Relaxed surfaces of CaAl2Si2 (P-3m1)

Miller indices refer to the conventional cell with roughly a = 4.1 Å, c = 7.1 Å. A slab's termination, or an adsorbate's site, needn't be the most stable one. Unless it was free, the lattice is the bulk crystal's, which may come from another functional.

A (0001) slab with Ca beyond the crystal's formula (4 Al, 3 Ca and 4 Si atoms), relaxed in r2SCAN:
11
Lattice="4.1394 0 0 -2.0697 3.5848 0 0 0 29.2211" pbc="T T F"
Ca 0 0 7.688
Si 0 2.39 9.439
Al 2.07 1.195 10.197
Al 0 2.39 12.024
Si 2.07 1.195 12.733
Ca 0 0 14.611
Si 0 2.39 16.488
Al 2.07 1.195 17.197
Al 0 2.39 19.025
Si 2.07 1.195 19.782
Ca 0 0 21.533

A (0001) slab (8 Al, 4 Ca and 8 Si atoms), relaxed in r2SCAN:
20
Lattice="4.1394 0 0 0 7.1696 0 0 0 29.2211" pbc="T T F"
Ca 0 0.018 7.913
Si 0 2.407 9.351
Si 2.07 5.95 9.372
Al 0 4.735 10.097
Al 2.07 1.237 10.161
Al 0 2.367 11.95
Al 2.07 6.002 11.997
Si 0 4.776 12.682
Si 2.07 1.202 12.758
Ca 0 0 14.611
Ca 2.07 3.585 14.611
Si 0 2.394 16.539
Si 2.07 5.967 16.463
Al 2.07 1.167 17.224
Al 0 4.802 17.271
Al 0 2.435 19.124
Al 2.07 5.933 19.06
Si 2.07 1.219 19.849
Si 0 4.762 19.87
Ca 0 7.152 21.308

A (0001) slab with Al4Si2 beyond the crystal's formula (6 Al, 1 Ca and 4 Si atoms), relaxed in r2SCAN:
11
Lattice="4.1394 0 0 -2.0697 3.5848 0 0 0 29.2211" pbc="T T F"
Al 0 0 8.18
Si 0 2.39 9.287
Al 2.07 1.195 10.23
Al 0 2.39 11.961
Si 2.07 1.195 12.728
Ca 0 0 14.611
Si 0 2.39 16.493
Al 2.07 1.195 17.26
Al 0 2.39 18.991
Si 2.07 1.195 19.934
Al 0 0 21.041

A (0001) slab with Al2Si6 beyond the crystal's formula (6 Al, 2 Ca and 10 Si atoms), relaxed in r2SCAN:
18
Lattice="4.1394 0 0 0 7.1696 0 0 0 25.4526" pbc="T T F"
Si 2.07 5.715 7.48
Si 0 2.032 7.715
Si 2.07 0.814 8.119
Al 0 4.545 8.194
Al 2.07 5.919 10.049
Al 0 2.433 10.257
Si 2.07 1.177 10.765
Si 0 4.816 10.902
Ca 0 0 12.726
Ca 2.07 3.585 12.726
Si 0 2.353 14.551
Si 2.07 5.992 14.687
Al 0 4.737 15.195
Al 2.07 1.251 15.403
Al 0 2.624 17.258
Si 2.07 6.355 17.333
Si 0 5.138 17.737
Si 2.07 1.455 17.972
